Relaxed structures from a DFT study of the fcc Cu(001) / 7 O atoms per nm² / fcc Cu(001) junction

They can include metastable forms and reference structures, such as a clean host or a free molecule. Learned potentials proposed many of the starting structures, and made any amorphous part.

The stack (Cu126O4), relaxed in r2SCAN under constraints:
130
Lattice="7.5851 0 0 0 7.5851 0 0 0 38" pbc="T T F"
Cu 1.264 1.264 6.5
Cu 3.793 1.264 6.5
Cu 6.321 1.264 6.5
Cu 1.264 3.793 6.5
Cu 3.793 3.793 6.5
Cu 6.321 3.793 6.5
Cu 1.264 6.321 6.5
Cu 3.793 6.321 6.5
Cu 6.321 6.321 6.5
Cu 0 0 8.288
Cu 2.528 0 8.288
Cu 5.057 0 8.288
Cu 0 2.528 8.288
Cu 2.528 2.528 8.288
Cu 5.057 2.528 8.288
Cu 0 5.057 8.288
Cu 2.528 5.057 8.288
Cu 5.057 5.057 8.288
Cu 1.264 1.264 10.076
Cu 3.793 1.264 10.076
Cu 6.321 1.264 10.076
Cu 1.264 3.793 10.076
Cu 3.793 3.793 10.076
Cu 6.321 3.793 10.076
Cu 1.264 6.321 10.076
Cu 3.793 6.321 10.076
Cu 6.321 6.321 10.076
Cu 0.002 2.536 11.865
Cu 2.527 2.536 11.865
Cu 5.057 2.535 11.873
Cu 0 5.057 11.872
Cu 2.528 5.057 11.872
Cu 5.057 5.057 11.878
Cu 0.002 7.577 11.865
Cu 2.526 7.577 11.865
Cu 5.057 7.578 11.873
Cu 1.264 1.264 13.636
Cu 3.783 1.264 13.632
Cu 6.331 1.264 13.632
Cu 1.264 3.8 13.672
Cu 3.787 3.799 13.674
Cu 6.327 3.799 13.674
Cu 1.264 6.314 13.672
Cu 3.787 6.315 13.674
Cu 6.326 6.315 13.674
Cu 0.017 0.033 15.439
Cu 2.511 0.033 15.439
Cu 5.057 0.03 15.397
Cu 0.017 2.495 15.439
Cu 2.511 2.495 15.439
Cu 5.057 2.499 15.397
Cu 0.004 5.057 15.476
Cu 2.524 5.057 15.476
Cu 5.057 5.057 15.483
Cu 3.778 3.562 17.19
Cu 6.335 3.562 17.191
Cu 3.778 6.552 17.19
Cu 6.335 6.552 17.191
Cu 1.264 3.551 17.332
Cu 1.264 6.562 17.332
Cu 5.056 1.264 17.546
Cu 0.017 1.264 17.69
Cu 2.509 1.264 17.69
O 2.617 5.057 18.019
O 7.493 5.057 18.021
O 5.055 3.668 18.788
O 5.055 6.445 18.789
Cu 1.262 0.05 19.63
Cu 1.262 2.478 19.63
Cu 3.729 0.063 19.657
Cu 6.379 0.064 19.656
Cu 3.729 2.465 19.657
Cu 6.38 2.465 19.656
Cu 1.26 5.056 19.652
Cu 3.756 5.057 19.779
Cu 6.349 5.057 19.78
Cu 2.529 1.264 21.465
Cu 5.054 1.264 21.486
Cu 7.58 1.264 21.465
Cu 0.015 3.783 21.47
Cu 2.507 3.783 21.47
Cu 5.053 3.785 21.546
Cu 0.015 6.331 21.47
Cu 2.506 6.331 21.47
Cu 5.053 6.329 21.546
Cu 1.261 0.004 23.269
Cu 3.782 0.005 23.278
Cu 6.325 0.005 23.278
Cu 1.261 2.524 23.269
Cu 3.782 2.524 23.278
Cu 6.325 2.524 23.278
Cu 1.261 5.057 23.283
Cu 3.771 5.057 23.274
Cu 6.335 5.057 23.274
Cu 2.524 1.264 25.067
Cu 5.054 1.264 25.066
Cu 7.583 1.264 25.067
Cu 2.524 3.79 25.064
Cu 5.053 3.796 25.059
Cu 7.582 3.79 25.064
Cu 2.524 6.324 25.064
Cu 5.053 6.318 25.059
Cu 7.582 6.324 25.064
Cu 1.261 0 26.858
Cu 3.789 0 26.858
Cu 6.318 0 26.858
Cu 1.261 2.528 26.858
Cu 3.789 2.528 26.858
Cu 6.318 2.528 26.858
Cu 1.261 5.057 26.858
Cu 3.789 5.057 26.858
Cu 6.318 5.057 26.858
Cu 2.525 1.264 28.646
Cu 5.054 1.264 28.646
Cu 7.582 1.264 28.646
Cu 2.525 3.793 28.646
Cu 5.054 3.793 28.646
Cu 7.582 3.793 28.646
Cu 2.525 6.321 28.646
Cu 5.054 6.321 28.646
Cu 7.582 6.321 28.646
Cu 1.261 0 30.434
Cu 3.789 0 30.434
Cu 6.318 0 30.434
Cu 1.261 2.528 30.434
Cu 3.789 2.528 30.434
Cu 6.318 2.528 30.434
Cu 1.261 5.057 30.434
Cu 3.789 5.057 30.434
Cu 6.318 5.057 30.434

The stack (Cu126O4), relaxed in r2SCAN under constraints:
130
Lattice="7.5851 0 0 0 7.5851 0 0 0 38" pbc="T T F"
Cu 1.264 1.264 6.5
Cu 3.793 1.264 6.5
Cu 6.321 1.264 6.5
Cu 1.264 3.793 6.5
Cu 3.793 3.793 6.5
Cu 6.321 3.793 6.5
Cu 1.264 6.321 6.5
Cu 3.793 6.321 6.5
Cu 6.321 6.321 6.5
Cu 0 0 8.288
Cu 2.528 0 8.288
Cu 5.057 0 8.288
Cu 0 2.528 8.288
Cu 2.528 2.528 8.288
Cu 5.057 2.528 8.288
Cu 0 5.057 8.288
Cu 2.528 5.057 8.288
Cu 5.057 5.057 8.288
Cu 1.264 1.264 10.076
Cu 3.793 1.264 10.076
Cu 6.321 1.264 10.076
Cu 1.264 3.793 10.076
Cu 3.793 3.793 10.076
Cu 6.321 3.793 10.076
Cu 1.264 6.321 10.076
Cu 3.793 6.321 10.076
Cu 6.321 6.321 10.076
Cu 0.001 2.517 11.874
Cu 2.531 2.517 11.865
Cu 5.056 2.517 11.865
Cu 0.001 5.058 11.874
Cu 2.531 5.059 11.866
Cu 5.056 5.059 11.866
Cu 0.001 7.58 11.879
Cu 2.529 7.58 11.872
Cu 5.058 7.58 11.872
Cu 1.276 3.783 13.635
Cu 3.794 3.783 13.639
Cu 6.313 3.783 13.635
Cu 1.271 1.25 13.674
Cu 3.795 1.249 13.673
Cu 6.318 1.25 13.674
Cu 1.271 6.317 13.674
Cu 3.795 6.317 13.672
Cu 6.318 6.317 13.674
Cu 0.002 2.543 15.402
Cu 2.548 2.547 15.444
Cu 5.043 2.547 15.444
Cu 0.002 5.015 15.4
Cu 2.548 5.01 15.441
Cu 5.042 5.01 15.442
Cu 0.003 7.571 15.484
Cu 2.535 7.571 15.473
Cu 5.056 7.571 15.473
Cu 1.284 1.471 17.193
Cu 6.31 1.471 17.195
Cu 1.284 6.075 17.191
Cu 6.31 6.074 17.194
Cu 3.797 1.477 17.333
Cu 3.797 6.06 17.337
Cu 0.009 3.772 17.547
Cu 2.555 3.769 17.693
Cu 5.047 3.769 17.694
O 2.445 7.56 18.03
O 5.154 7.56 18.033
O 0.009 1.356 18.791
O 0.009 6.16 18.792
Cu 3.803 2.544 19.633
Cu 3.803 4.971 19.634
Cu 1.336 2.554 19.661
Cu 6.271 2.555 19.662
Cu 1.335 4.956 19.662
Cu 6.272 4.956 19.663
Cu 3.804 7.549 19.66
Cu 1.307 7.547 19.786
Cu 6.302 7.548 19.787
Cu 2.559 1.232 21.476
Cu 5.051 1.232 21.477
Cu 0.012 3.748 21.493
Cu 2.537 3.75 21.47
Cu 5.071 3.75 21.471
Cu 2.559 6.269 21.476
Cu 5.051 6.269 21.476
Cu 0.013 1.228 21.553
Cu 0.013 6.269 21.552
Cu 1.284 2.485 23.285
Cu 3.805 2.486 23.275
Cu 6.327 2.485 23.285
Cu 1.284 5.004 23.284
Cu 3.805 5.005 23.275
Cu 6.327 5.004 23.284
Cu 1.295 7.537 23.281
Cu 3.806 7.538 23.29
Cu 6.316 7.537 23.281
Cu 0.014 1.208 25.066
Cu 2.543 1.214 25.071
Cu 5.07 1.214 25.071
Cu 0.014 3.74 25.073
Cu 2.543 3.74 25.075
Cu 5.07 3.74 25.075
Cu 0.014 6.271 25.066
Cu 2.543 6.266 25.071
Cu 5.07 6.266 25.071
Cu 1.279 2.471 26.866
Cu 3.808 2.471 26.866
Cu 6.336 2.471 26.866
Cu 1.279 4.999 26.866
Cu 3.808 4.999 26.866
Cu 6.336 4.999 26.866
Cu 1.279 7.527 26.866
Cu 3.808 7.527 26.866
Cu 6.336 7.527 26.866
Cu 0.015 1.207 28.654
Cu 2.543 1.207 28.654
Cu 5.072 1.207 28.654
Cu 0.015 3.735 28.654
Cu 2.543 3.735 28.654
Cu 5.072 3.735 28.654
Cu 0.015 6.263 28.654
Cu 2.543 6.263 28.654
Cu 5.072 6.263 28.654
Cu 1.279 2.471 30.442
Cu 3.808 2.471 30.442
Cu 6.336 2.471 30.442
Cu 1.279 4.999 30.442
Cu 3.808 4.999 30.442
Cu 6.336 4.999 30.442
Cu 1.279 7.527 30.442
Cu 3.808 7.527 30.442
Cu 6.336 7.527 30.442

The stack (Cu126O4), relaxed in r2SCAN under constraints:
130
Lattice="7.5851 0 0 0 7.5851 0 0 0 38" pbc="T T F"
Cu 1.264 1.264 6.5
Cu 3.793 1.264 6.5
Cu 6.321 1.264 6.5
Cu 1.264 3.793 6.5
Cu 3.793 3.793 6.5
Cu 6.321 3.793 6.5
Cu 1.264 6.321 6.5
Cu 3.793 6.321 6.5
Cu 6.321 6.321 6.5
Cu 0 0 8.288
Cu 2.528 0 8.288
Cu 5.057 0 8.288
Cu 0 2.528 8.288
Cu 2.528 2.528 8.288
Cu 5.057 2.528 8.288
Cu 0 5.057 8.288
Cu 2.528 5.057 8.288
Cu 5.057 5.057 8.288
Cu 1.264 1.264 10.076
Cu 3.793 1.264 10.076
Cu 6.321 1.264 10.076
Cu 1.264 3.793 10.076
Cu 3.793 3.793 10.076
Cu 6.321 3.793 10.076
Cu 1.264 6.321 10.076
Cu 3.793 6.321 10.076
Cu 6.321 6.321 10.076
Cu 2.53 0.008 11.876
Cu 5.057 0.001 11.869
Cu 7.581 0.004 11.87
Cu 0 2.527 11.874
Cu 2.53 2.53 11.877
Cu 5.057 2.528 11.873
Cu -0.001 5.05 11.861
Cu 2.528 5.059 11.867
Cu 5.057 5.05 11.862
Cu 1.255 6.322 13.637
Cu 3.8 6.318 13.648
Cu 6.316 6.301 13.644
Cu 1.261 1.274 13.668
Cu 3.807 1.279 13.674
Cu 6.312 1.258 13.669
Cu 1.265 3.801 13.663
Cu 3.797 3.798 13.663
Cu 6.32 3.784 13.666
Cu 2.532 0.005 15.391
Cu 7.577 2.53 15.433
Cu 2.521 5.106 15.426
Cu 7.571 7.527 15.424
Cu 5.075 2.539 15.501
Cu 2.537 2.57 15.461
Cu 5.071 5.053 15.464
Cu 7.576 5.07 15.461
Cu 5.052 7.521 15.452
Cu 1.215 1.193 17.106
Cu 3.821 1.251 17.149
Cu 6.335 1.005 17.227
Cu 1.267 4.011 17.239
Cu 3.812 3.976 17.229
Cu 6.312 3.942 17.351
Cu 2.536 6.301 17.565
Cu 5.108 6.165 17.688
Cu 7.575 6.269 17.716
O 0.019 2.56 18.119
O 2.479 0.504 18.453
O 5.096 1.319 18.784
O 2.599 3.644 18.814
Cu 1.276 5.045 19.676
Cu 3.889 5.018 19.664
Cu 6.36 5.091 19.667
Cu 6.32 7.519 19.676
Cu 1.248 2.439 19.831
Cu 6.346 2.605 19.782
Cu 3.825 7.448 19.799
Cu 1.174 7.48 19.766
Cu 3.824 2.465 19.907
Cu 0.015 3.779 21.545
Cu 2.544 6.233 21.541
Cu 0.005 6.278 21.516
Cu 5.068 6.27 21.537
Cu 2.516 1.187 21.598
Cu 5.073 1.214 21.619
Cu 7.57 1.215 21.554
Cu 2.54 3.742 21.609
Cu 5.092 3.778 21.566
Cu 1.27 5.015 23.348
Cu 6.334 7.529 23.35
Cu 1.259 2.476 23.352
Cu 3.806 2.481 23.354
Cu 6.338 2.492 23.359
Cu 3.812 5.008 23.36
Cu 6.337 5.024 23.352
Cu 1.266 7.521 23.351
Cu 3.795 7.52 23.351
Cu 0.009 1.213 25.14
Cu 2.536 1.214 25.135
Cu 5.065 1.213 25.137
Cu 0.011 3.748 25.141
Cu 2.536 3.741 25.138
Cu 5.07 3.745 25.142
Cu 0.01 6.272 25.148
Cu 2.538 6.268 25.145
Cu 5.066 6.274 25.146
Cu 1.274 2.479 26.936
Cu 3.802 2.479 26.936
Cu 6.331 2.479 26.936
Cu 1.274 5.007 26.936
Cu 3.802 5.007 26.936
Cu 6.331 5.007 26.936
Cu 1.274 7.535 26.936
Cu 3.802 7.535 26.936
Cu 6.331 7.535 26.936
Cu 0.01 1.214 28.723
Cu 2.538 1.214 28.723
Cu 5.066 1.214 28.723
Cu 0.01 3.743 28.723
Cu 2.538 3.743 28.723
Cu 5.066 3.743 28.723
Cu 0.01 6.271 28.723
Cu 2.538 6.271 28.723
Cu 5.066 6.271 28.723
Cu 1.274 2.479 30.511
Cu 3.802 2.479 30.511
Cu 6.331 2.479 30.511
Cu 1.274 5.007 30.511
Cu 3.802 5.007 30.511
Cu 6.331 5.007 30.511
Cu 1.274 7.535 30.511
Cu 3.802 7.535 30.511
Cu 6.331 7.535 30.511

The stack (Cu124O4), relaxed in r2SCAN under constraints:
128
Lattice="7.5851 0 0 0 7.5851 0 0 0 38" pbc="T T F"
Cu 1.264 1.264 6.5
Cu 3.793 1.264 6.5
Cu 6.321 1.264 6.5
Cu 1.264 3.793 6.5
Cu 3.793 3.793 6.5
Cu 6.321 3.793 6.5
Cu 1.264 6.321 6.5
Cu 3.793 6.321 6.5
Cu 6.321 6.321 6.5
Cu 0 0 8.288
Cu 2.528 0 8.288
Cu 5.057 0 8.288
Cu 0 2.528 8.288
Cu 2.528 2.528 8.288
Cu 5.057 2.528 8.288
Cu 0 5.057 8.288
Cu 2.528 5.057 8.288
Cu 5.057 5.057 8.288
Cu 1.264 1.264 10.076
Cu 3.793 1.264 10.076
Cu 6.321 1.264 10.076
Cu 1.264 3.793 10.076
Cu 3.793 3.793 10.076
Cu 6.321 3.793 10.076
Cu 1.264 6.321 10.076
Cu 3.793 6.321 10.076
Cu 6.321 6.321 10.076
Cu 2.528 0 11.87
Cu 0 2.528 11.867
Cu 2.531 2.53 11.872
Cu 5.054 2.527 11.872
Cu 0.002 5.06 11.872
Cu 2.534 5.062 11.864
Cu 5.057 5.056 11.87
Cu 5.051 7.58 11.864
Cu 7.583 7.582 11.872
Cu 6.292 1.236 13.649
Cu 1.293 3.821 13.649
Cu 1.271 1.258 13.65
Cu 3.786 1.263 13.683
Cu 3.8 3.794 13.683
Cu 6.314 3.799 13.65
Cu 1.266 6.328 13.683
Cu 3.793 6.321 13.652
Cu 6.32 6.314 13.683
Cu 0 2.528 15.314
Cu 7.544 0.023 15.44
Cu 5.079 2.488 15.44
Cu 2.506 2.569 15.44
Cu 0.041 5.034 15.44
Cu 2.514 0.014 15.471
Cu 5.071 5.043 15.472
Cu 2.584 5.113 15.491
Cu 5.001 7.529 15.491
O 7.372 0.143 17.418
Cu 3.655 1.06 17.413
Cu 0.999 1.531 17.414
O 5.199 2.314 17.419
O 2.387 2.744 17.419
Cu 6.587 3.526 17.414
Cu 3.93 3.998 17.414
O 0.214 4.915 17.418
Cu 6.116 6.187 17.413
Cu 3.793 6.321 17.41
Cu 1.47 6.456 17.414
Cu 2.585 5.114 19.335
Cu 5.002 7.53 19.335
Cu 2.517 0.013 19.356
Cu 7.547 0.024 19.392
Cu 5.08 2.49 19.392
Cu 2.507 2.569 19.392
Cu 0.04 5.035 19.391
Cu 5.07 5.046 19.356
Cu 0.001 2.529 19.515
Cu 3.787 1.261 21.145
Cu 3.8 3.797 21.145
Cu 1.269 6.329 21.146
Cu 6.318 6.315 21.145
Cu 6.292 1.235 21.18
Cu 1.273 1.257 21.178
Cu 1.295 3.823 21.18
Cu 6.314 3.801 21.178
Cu 3.794 6.322 21.18
Cu 2.53 0.001 22.96
Cu 0.001 2.529 22.956
Cu 2.533 2.531 22.954
Cu 5.054 2.527 22.954
Cu 0.003 5.061 22.954
Cu 2.536 5.064 22.965
Cu 5.057 5.058 22.96
Cu 5.051 7.58 22.965
Cu 7.584 7.583 22.954
Cu 1.265 1.266 24.744
Cu 3.792 1.267 24.746
Cu 6.321 1.265 24.743
Cu 1.266 3.794 24.743
Cu 3.795 3.792 24.746
Cu 6.322 3.793 24.744
Cu 1.264 6.323 24.746
Cu 6.323 6.32 24.746
Cu 3.794 6.322 24.759
Cu 0.001 0.001 26.541
Cu 2.529 0.001 26.541
Cu 5.058 0.001 26.541
Cu 0.001 2.529 26.541
Cu 2.529 2.529 26.541
Cu 5.058 2.529 26.541
Cu 0.001 5.058 26.541
Cu 2.529 5.058 26.541
Cu 5.058 5.058 26.541
Cu 1.265 1.265 28.329
Cu 3.794 1.265 28.329
Cu 6.322 1.265 28.329
Cu 1.265 3.794 28.329
Cu 3.794 3.794 28.329
Cu 6.322 3.794 28.329
Cu 1.265 6.322 28.329
Cu 3.794 6.322 28.329
Cu 6.322 6.322 28.329
Cu 0.001 0.001 30.116
Cu 2.529 0.001 30.116
Cu 5.058 0.001 30.116
Cu 0.001 2.529 30.116
Cu 2.529 2.529 30.116
Cu 5.058 2.529 30.116
Cu 0.001 5.058 30.116
Cu 2.529 5.058 30.116
Cu 5.058 5.058 30.116

The stack (Cu126O4), relaxed in r2SCAN under constraints:
130
Lattice="7.5851 0 0 0 7.5851 0 0 0 38" pbc="T T F"
Cu 1.264 1.264 6.5
Cu 3.793 1.264 6.5
Cu 6.321 1.264 6.5
Cu 1.264 3.793 6.5
Cu 3.793 3.793 6.5
Cu 6.321 3.793 6.5
Cu 1.264 6.321 6.5
Cu 3.793 6.321 6.5
Cu 6.321 6.321 6.5
Cu 0 0 8.288
Cu 2.528 0 8.288
Cu 5.057 0 8.288
Cu 0 2.528 8.288
Cu 2.528 2.528 8.288
Cu 5.057 2.528 8.288
Cu 0 5.057 8.288
Cu 2.528 5.057 8.288
Cu 5.057 5.057 8.288
Cu 1.264 1.264 10.076
Cu 3.793 1.264 10.076
Cu 6.321 1.264 10.076
Cu 1.264 3.793 10.076
Cu 3.793 3.793 10.076
Cu 6.321 3.793 10.076
Cu 1.264 6.321 10.076
Cu 3.793 6.321 10.076
Cu 6.321 6.321 10.076
Cu 0 0.003 11.862
Cu 2.525 0 11.874
Cu 5.056 0.002 11.873
Cu 0 2.528 11.86
Cu 2.527 2.532 11.874
Cu 5.058 2.525 11.874
Cu 0 5.054 11.862
Cu 2.529 5.055 11.873
Cu 5.06 5.057 11.874
Cu 1.248 1.271 13.659
Cu 3.78 1.269 13.659
Cu 6.337 1.269 13.663
Cu 1.248 3.788 13.663
Cu 3.805 3.788 13.66
Cu 6.337 3.786 13.659
Cu 1.246 6.321 13.651
Cu 3.793 6.321 13.657
Cu 6.339 6.321 13.651
Cu 5.066 0 15.389
Cu 2.505 2.538 15.445
Cu 5.08 2.519 15.445
Cu 2.52 5.057 15.389
Cu 5.101 5.06 15.43
Cu 2.484 7.582 15.43
Cu 0 2.528 15.516
Cu 0.005 5.059 15.494
Cu 7.58 7.583 15.494
Cu 3.776 1.286 17.13
Cu 3.809 3.771 17.13
Cu 3.793 6.321 17.117
Cu 1.204 1.271 17.298
Cu 6.356 1.282 17.324
Cu 1.229 3.775 17.324
Cu 6.381 3.786 17.299
Cu 1.21 6.349 17.314
Cu 6.375 6.293 17.315
O 2.569 5.086 18.213
O 5.016 7.556 18.213
O 2.568 1.293 18.799
O 5.016 3.763 18.799
Cu 6.374 2.5 19.698
Cu 1.209 2.557 19.698
Cu 1.203 5.064 19.714
Cu 6.356 5.075 19.689
Cu 1.228 7.567 19.689
Cu 6.38 7.578 19.714
Cu 3.792 2.529 19.895
Cu 3.775 5.078 19.883
Cu 3.808 7.564 19.883
Cu 0.004 1.266 21.519
Cu 7.58 3.791 21.519
Cu 7.584 6.321 21.497
Cu 2.519 1.264 21.623
Cu 5.1 1.267 21.582
Cu 2.483 3.79 21.582
Cu 5.065 3.793 21.624
Cu 2.504 6.331 21.568
Cu 5.079 6.311 21.568
Cu 1.245 2.528 23.361
Cu 3.792 2.528 23.356
Cu 6.338 2.529 23.361
Cu 1.248 5.063 23.354
Cu 3.779 5.062 23.353
Cu 6.336 5.061 23.35
Cu 1.247 7.581 23.35
Cu 3.804 7.58 23.353
Cu 6.336 7.579 23.354
Cu 2.528 1.262 25.14
Cu 5.059 1.265 25.139
Cu 2.524 3.792 25.139
Cu 5.055 3.795 25.14
Cu 2.526 6.324 25.139
Cu 5.057 6.318 25.139
Cu -0.001 1.262 25.151
Cu 7.584 3.795 25.151
Cu 7.584 6.321 25.153
Cu 1.263 0 26.937
Cu 3.792 0 26.937
Cu 6.32 0 26.937
Cu 1.263 2.528 26.937
Cu 3.792 2.528 26.937
Cu 6.32 2.528 26.937
Cu 1.263 5.057 26.937
Cu 3.792 5.057 26.937
Cu 6.32 5.057 26.937
Cu 2.527 1.264 28.725
Cu 5.056 1.264 28.725
Cu 7.584 1.264 28.725
Cu 2.527 3.793 28.725
Cu 5.056 3.793 28.725
Cu 7.584 3.793 28.725
Cu 2.527 6.321 28.725
Cu 5.056 6.321 28.725
Cu 7.584 6.321 28.725
Cu 1.263 0 30.513
Cu 3.792 0 30.513
Cu 6.32 0 30.513
Cu 1.263 2.528 30.513
Cu 3.792 2.528 30.513
Cu 6.32 2.528 30.513
Cu 1.263 5.057 30.513
Cu 3.792 5.057 30.513
Cu 6.32 5.057 30.513

The stack (Cu126O4), relaxed in r2SCAN under constraints:
130
Lattice="7.5851 0 0 0 7.5851 0 0 0 38" pbc="T T F"
Cu 1.264 1.264 6.5
Cu 3.793 1.264 6.5
Cu 6.321 1.264 6.5
Cu 1.264 3.793 6.5
Cu 3.793 3.793 6.5
Cu 6.321 3.793 6.5
Cu 1.264 6.321 6.5
Cu 3.793 6.321 6.5
Cu 6.321 6.321 6.5
Cu 0 0 8.288
Cu 2.528 0 8.288
Cu 5.057 0 8.288
Cu 0 2.528 8.288
Cu 2.528 2.528 8.288
Cu 5.057 2.528 8.288
Cu 0 5.057 8.288
Cu 2.528 5.057 8.288
Cu 5.057 5.057 8.288
Cu 1.264 1.264 10.076
Cu 3.793 1.264 10.076
Cu 6.321 1.264 10.076
Cu 1.264 3.793 10.076
Cu 3.793 3.793 10.076
Cu 6.321 3.793 10.076
Cu 1.264 6.321 10.076
Cu 3.793 6.321 10.076
Cu 6.321 6.321 10.076
Cu 0.002 0.001 11.882
Cu 2.527 0.001 11.882
Cu 0 2.528 11.862
Cu 2.529 2.528 11.862
Cu 5.057 2.524 11.85
Cu 2.53 5.06 11.871
Cu 5.057 5.055 11.863
Cu 7.584 5.06 11.871
Cu 5.057 7.582 11.873
Cu 1.264 3.791 13.647
Cu 3.802 3.773 13.639
Cu 6.312 3.773 13.639
Cu 1.264 1.298 13.66
Cu 3.803 1.281 13.656
Cu 6.311 1.281 13.656
Cu 1.264 6.321 13.67
Cu 3.802 6.307 13.662
Cu 6.312 6.307 13.662
Cu 2.556 0.045 15.39
Cu 7.558 0.045 15.39
Cu 2.544 5.019 15.421
Cu 7.569 5.019 15.421
Cu 5.057 7.575 15.436
Cu 5.057 2.512 15.517
Cu 2.555 2.576 15.483
Cu 7.56 2.576 15.483
Cu 5.057 4.959 15.453
Cu 1.264 6.445 17.004
Cu 1.265 1.361 17.142
Cu 3.818 6.143 17.145
Cu 6.295 6.142 17.145
Cu 3.797 1.315 17.279
Cu 6.318 1.314 17.279
Cu 1.266 3.813 17.319
Cu 3.826 3.723 17.509
Cu 6.291 3.722 17.509
O 1.267 5.353 18.524
O 3.667 7.431 18.478
O 6.452 7.43 18.477
O 1.267 1.138 19.047
Cu 5.059 2.494 19.493
Cu 5.059 4.898 19.517
Cu 2.62 2.467 19.563
Cu 7.498 2.467 19.563
Cu 2.646 4.875 19.741
Cu 7.473 4.875 19.741
Cu 5.06 7.497 19.849
Cu 0.031 7.404 19.984
Cu 2.503 7.404 19.984
Cu 1.267 3.616 21.51
Cu 3.815 3.644 21.468
Cu 6.303 3.644 21.468
Cu 1.267 1.149 21.649
Cu 3.815 1.186 21.552
Cu 6.304 1.187 21.552
Cu 1.267 6.112 21.631
Cu 3.826 6.138 21.564
Cu 6.293 6.138 21.564
Cu 2.543 2.4 23.343
Cu 5.059 2.409 23.338
Cu 7.576 2.4 23.343
Cu 2.543 4.883 23.34
Cu 5.059 4.894 23.341
Cu 7.576 4.883 23.34
Cu 2.551 7.435 23.329
Cu 5.06 7.449 23.33
Cu 7.568 7.435 23.329
Cu 1.267 1.113 25.113
Cu 3.797 1.12 25.12
Cu 6.322 1.12 25.12
Cu 1.267 3.644 25.134
Cu 3.796 3.646 25.138
Cu 6.323 3.646 25.138
Cu 1.267 6.174 25.107
Cu 3.796 6.174 25.117
Cu 6.323 6.174 25.117
Cu 0.003 2.381 26.915
Cu 2.531 2.381 26.915
Cu 5.06 2.381 26.915
Cu 0.003 4.91 26.915
Cu 2.531 4.91 26.915
Cu 5.06 4.91 26.915
Cu 0.003 7.438 26.915
Cu 2.531 7.438 26.915
Cu 5.06 7.438 26.915
Cu 1.267 1.117 28.703
Cu 3.795 1.117 28.703
Cu 6.324 1.117 28.703
Cu 1.267 3.646 28.703
Cu 3.795 3.646 28.703
Cu 6.324 3.646 28.703
Cu 1.267 6.174 28.703
Cu 3.795 6.174 28.703
Cu 6.324 6.174 28.703
Cu 0.003 2.381 30.491
Cu 2.531 2.381 30.491
Cu 5.06 2.381 30.491
Cu 0.003 4.91 30.491
Cu 2.531 4.91 30.491
Cu 5.06 4.91 30.491
Cu 0.003 7.438 30.491
Cu 2.531 7.438 30.491
Cu 5.06 7.438 30.491
